Relaxed crystal structures

Eu2Pd4As3 (I-4m2), relaxed in r2SCAN:
{"group": "I-4m2", "cell": {"a": 4.272, "c": 19.964}, "sites": [["Eu", "4e", 0, 0, 0.1287], ["Pd", "4e", 0, 0, 0.3043], ["Pd", "4f", 0, 0.5, 0.0002], ["As", "2c", 0, 0.5, 0.25], ["As", "4e", 0, 0, 0.4266]]}

PdAsSe (Pca21), relaxed in r2SCAN:
{"group": "Pca2_1", "cell": {"a": 6.14, "b": 6.171, "c": 6.117}, "sites": [["Pd", "4a", 0.0067, 0.2403, 0.005], ["As", "4a", 0.6154, 0.8697, 0.6236], ["Se", "4a", 0.3884, 0.639, 0.3961]]}

Pd2As3Se (P21), relaxed in r2SCAN:
{"group": "P2_1", "cell": {"a": 6.075, "b": 6.081, "c": 6.097, "beta": 90.96}, "sites": [["Pd", "2a", 0.0073, 0.004, 0.7498], ["Pd", "2a", 0.5001, 0.9968, 0.2579], ["As", "2a", 0.6178, 0.6166, 0.3687], ["As", "2a", 0.887, 0.3869, 0.8621], ["As", "2a", 0.1132, 0.6189, 0.6326], ["Se", "2a", 0.3819, 0.3876, 0.135]]}

Pd4As3Se5 (R3), relaxed in r2SCAN:
{"group": "R3", "cell": {"a": 8.752, "c": 10.608}, "sites": [["Pd", "3a", 0, 0, 0.005], ["Pd", "9b", 0.158, 0.8253, 0.3294], ["As", "9b", 0.7591, 0.0139, 0.1258], ["Se", "9b", 0.5742, 0.6487, 0.5349], ["Se", "3a", 0, 0, 0.3846], ["Se", "3a", 0, 0, 0.6107]]}

MgPdAs (Pnma), relaxed in PBE:
{"group": "Pnma", "cell": {"a": 6.586, "b": 4.167, "c": 7.727}, "sites": [["Mg", "4c", 0.0209, 0.25, 0.6899], ["Pd", "4c", 0.1648, 0.25, 0.0723], ["As", "4c", 0.2704, 0.25, 0.3875]]}
